Relaxed structures from a DFT study of S at the Σ5 (310)[001] symmetric tilt grain boundary in fcc Ir

They can include metastable forms and reference structures, such as a clean host or a free molecule. Learned potentials proposed many of the starting structures, and made any amorphous part.

A bicrystal and its third vector (Ir176S), relaxed in r2SCAN:
177
Lattice="7.69 6.0794 0.0037 -7.69 6.0794 0.0037 0 0.017 27.6625" pbc="T T T"
Ir -0.963 2.523 0.588
Ir 2.88 2.52 0.592
Ir -0.963 8.6 0.589
Ir 2.884 8.6 0.592
Ir -6.731 6.667 1.093
Ir -2.885 6.666 1.09
Ir 0.959 6.666 1.09
Ir 4.805 6.667 1.09
Ir -4.807 4.86 1.807
Ir -0.963 4.858 1.808
Ir 2.881 4.86 1.811
Ir -0.963 10.941 1.81
Ir -2.885 3.01 2.315
Ir 0.959 3.01 2.319
Ir -2.887 9.09 2.314
Ir 0.961 9.09 2.314
Ir -0.963 1.214 2.917
Ir -4.808 7.295 2.919
Ir -0.963 7.294 2.915
Ir 2.882 7.295 2.915
Ir -6.729 5.444 3.53
Ir -2.885 5.441 3.539
Ir 0.959 5.441 3.543
Ir 4.803 5.444 3.53
Ir -0.963 3.629 4.189
Ir 2.881 3.631 4.188
Ir -0.963 9.713 4.177
Ir 2.883 9.711 4.188
Ir 0.96 1.816 4.76
Ir -2.884 7.899 4.755
Ir 0.958 7.899 4.755
Ir 4.804 7.896 4.76
Ir -4.806 6.068 5.354
Ir -0.963 6.065 5.36
Ir 2.88 6.068 5.358
Ir 6.727 6.064 5.356
Ir -2.885 4.25 5.977
Ir 0.959 4.25 5.98
Ir 4.8 4.256 5.967
Ir 0.964 10.335 5.971
Ir -0.963 2.404 6.609
Ir 2.88 2.412 6.607
Ir -0.963 8.499 6.579
Ir 2.884 8.492 6.607
Ir -6.728 6.692 7.186
Ir -2.887 6.694 7.177
Ir 0.961 6.694 7.177
Ir 4.801 6.692 7.182
Ir -4.807 4.849 7.807
Ir -0.963 4.849 7.802
Ir 2.881 4.849 7.811
Ir -0.963 10.934 7.786
Ir -2.882 3.036 8.428
Ir 0.956 3.036 8.432
Ir -2.873 9.116 8.404
Ir 0.947 9.116 8.404
Ir -0.963 1.201 9.032
Ir -4.817 7.291 9.027
Ir -0.963 7.293 9.004
Ir 2.89 7.291 9.023
Ir -6.741 5.467 9.598
Ir -2.886 5.478 9.595
Ir 0.96 5.478 9.599
Ir 4.815 5.467 9.598
Ir -0.963 3.659 10.238
Ir 2.882 3.656 10.249
Ir -0.963 9.722 10.241
Ir 2.882 9.736 10.249
Ir -2.896 7.9 10.837
Ir 0.97 7.9 10.837
Ir 0.946 1.804 10.88
Ir 4.818 7.883 10.88
Ir -4.846 6.08 11.446
Ir -0.963 6.122 11.405
Ir 2.919 6.08 11.442
Ir 6.727 6.063 11.469
Ir 4.812 4.237 11.986
Ir -2.903 4.251 12.005
Ir 0.977 4.251 12.009
Ir 0.952 10.317 11.99
Ir -0.963 2.384 12.727
Ir 2.874 2.448 12.676
Ir 2.89 8.527 12.676
Ir -0.963 8.548 12.786
Ir -6.739 6.577 13.247
Ir -3.045 6.606 13.192
Ir 1.118 6.607 13.192
Ir 4.812 6.577 13.243
Ir -0.963 4.848 13.724
Ir -3.015 3.456 14.426
Ir 1.088 3.456 14.43
Ir -2.903 9.71 14.438
Ir 0.977 9.71 14.438
S -0.963 6.98 14.494
Ir -4.796 5.501 14.981
Ir 2.87 5.501 14.984
Ir 6.727 5.534 14.968
Ir 0.977 1.207 15.682
Ir -2.879 7.344 15.695
Ir 0.953 7.344 15.695
Ir 4.786 7.286 15.682
Ir -0.963 3.102 16.157
Ir 2.895 3.086 16.221
Ir -0.963 9.233 16.247
Ir 2.868 9.165 16.221
Ir -2.872 4.885 16.778
Ir 0.946 4.885 16.782
Ir 4.797 4.878 16.807
Ir 0.967 10.958 16.81
Ir -4.803 6.734 17.428
Ir 2.877 6.734 17.425
Ir 6.727 6.73 17.414
Ir -0.963 6.736 17.48
Ir -2.874 2.473 18.04
Ir 0.948 2.473 18.044
Ir -2.877 8.549 18.088
Ir 0.951 8.549 18.088
Ir -4.803 4.287 18.638
Ir -0.963 4.285 18.597
Ir 2.876 4.287 18.641
Ir -0.963 10.377 18.654
Ir -2.883 6.114 19.236
Ir 0.957 6.114 19.236
Ir -6.736 6.119 19.257
Ir 4.809 6.119 19.253
Ir -0.963 1.854 19.847
Ir -4.812 7.924 19.856
Ir -0.963 7.939 19.891
Ir 2.886 7.924 19.853
Ir -2.886 3.688 20.477
Ir 0.96 3.688 20.481
Ir -2.902 9.78 20.483
Ir 0.975 9.78 20.483
Ir -0.963 5.48 21.048
Ir -4.804 5.491 21.058
Ir 2.878 5.491 21.062
Ir 6.727 5.491 21.056
Ir 0.957 1.251 21.686
Ir -2.89 7.331 21.684
Ir 0.964 7.331 21.684
Ir 4.806 7.331 21.686
Ir -0.963 3.065 22.297
Ir 2.88 3.065 22.303
Ir -0.963 9.143 22.296
Ir 2.884 9.145 22.303
Ir -2.885 4.894 22.901
Ir 0.959 4.894 22.904
Ir 4.808 4.896 22.906
Ir 0.955 10.975 22.91
Ir -4.811 6.708 23.48
Ir -0.963 6.709 23.47
Ir 2.885 6.708 23.477
Ir 6.727 6.71 23.479
Ir -2.885 2.441 24.119
Ir 0.959 2.441 24.122
Ir -2.888 8.519 24.124
Ir 0.962 8.519 24.124
Ir -4.806 4.294 24.744
Ir -0.963 4.292 24.742
Ir 2.88 4.294 24.748
Ir -0.963 10.368 24.744
Ir -6.732 6.088 25.343
Ir -2.885 6.088 25.342
Ir 0.958 6.088 25.345
Ir 4.806 6.088 25.343
Ir -0.963 1.858 25.849
Ir -0.963 7.934 25.849
Ir -4.807 7.937 25.854
Ir 2.881 7.937 25.85
Ir -2.886 3.664 26.571
Ir 0.96 3.664 26.574
Ir -2.885 9.743 26.57
Ir 0.959 9.743 26.57
Ir -4.807 5.598 27.067
Ir -0.963 5.596 27.068
Ir 2.881 5.598 27.071
Ir 6.727 5.598 27.067
